Relaxed surfaces of BeSO4 (I-4)

Miller indices refer to the conventional cell with roughly a = 4.5 Å, c = 6.9 Å. A slab's termination, or an adsorbate's site, needn't be the most stable one. Unless it was free, the lattice is the bulk crystal's, which may come from another functional.

A (100) slab with NH3 added as an adsorbate (8 Be, 3 H, 1 N, 32 O and 8 S atoms), relaxed in r2SCAN with the first 28 atoms held:
52
Lattice="4.4931 6.9146 0 -4.4931 6.9146 0 0 0 22.4376" pbc="T T F"
O -0.623 6.009 5.539
O 3.871 6.009 5.539
O 1.143 4.399 5.982
O 1.143 11.314 5.982
S 0.009 5.214 6.524
S 0.009 12.129 6.524
Be -2.337 3.733 6.925
Be 2.156 3.733 6.925
O -0.919 4.206 7.173
O -0.919 11.12 7.173
O -3.879 5.972 7.664
O 0.614 5.972 7.664
O 1.643 2.537 7.781
O 1.643 9.451 7.781
O -1.203 7.786 8.23
O 3.29 7.786 8.23
Be 0.005 6.877 8.816
S -2.239 8.618 8.848
S 2.254 8.618 8.848
Be 0.005 13.791 8.816
O -3.306 7.805 9.451
O 1.187 7.805 9.451
O -1.63 2.547 9.888
O -1.63 9.461 9.888
O -0.616 6.004 10.05
O 3.877 6.004 10.05
O 1.059 4.348 10.487
O 1.059 11.263 10.487
S -0.006 5.161 11.086
Be -2.244 10.336 11.121
Be 2.24 10.339 11.117
S 0.008 12.097 11.098
O -1.041 4.334 11.712
O -1.04 11.26 11.722
O -3.868 6.015 12.143
O 0.614 5.995 12.151
O 1.624 2.519 12.278
O 1.635 9.456 12.3
O -1.277 7.716 12.758
O 3.298 7.805 12.763
Be 0.139 7.229 12.969
Be -4.476 6.937 13.348
S -2.25 8.682 13.405
S 2.293 8.697 13.412
O 1.189 7.805 13.938
O -3.31 7.834 14.004
H -1.031 11.932 14.207
O -1.619 9.525 14.369
O -1.669 2.593 14.453
N -0.522 12.732 14.583
H 0.271 12.34 15.084
H 3.369 6.245 15.281

A (100) slab (8 Be, 32 O and 8 S atoms), relaxed in r2SCAN with the first 28 atoms held:
48
Lattice="4.4931 6.9146 0 -4.4931 6.9146 0 0 0 22.4376" pbc="T T F"
O -0.623 6.009 5.539
O 3.871 6.009 5.539
O 1.143 4.399 5.982
O 1.143 11.314 5.982
S 0.009 5.214 6.524
S 0.009 12.129 6.524
Be -2.337 3.733 6.925
Be 2.156 3.733 6.925
O -0.919 4.206 7.173
O -0.919 11.12 7.173
O -3.879 5.972 7.664
O 0.614 5.972 7.664
O 1.643 2.537 7.781
O 1.643 9.451 7.781
O -1.203 7.786 8.23
O 3.29 7.786 8.23
Be 0.005 6.877 8.816
S -2.239 8.618 8.848
S 2.254 8.618 8.848
Be 0.005 13.791 8.816
O -3.306 7.805 9.451
O 1.187 7.805 9.451
O -1.63 2.547 9.888
O -1.63 9.461 9.888
O -0.616 6.004 10.05
O 3.877 6.004 10.05
O 1.059 4.348 10.487
O 1.059 11.263 10.487
S -0.007 5.162 11.089
Be -2.251 10.333 11.123
Be 2.243 10.334 11.123
S -0.007 12.076 11.089
O -1.043 4.329 11.709
O -1.043 11.244 11.708
O -3.888 5.993 12.156
O 0.605 5.994 12.156
O 1.633 2.514 12.275
O 1.636 9.431 12.277
O -1.318 7.671 12.766
O 3.175 7.67 12.761
Be 0.097 0.277 13.012
Be 0.097 7.192 13.014
S -2.251 8.674 13.416
S 2.245 8.673 13.415
O -3.382 7.853 13.957
O 1.114 7.854 13.956
O -1.617 2.554 14.4
O -1.624 9.472 14.4
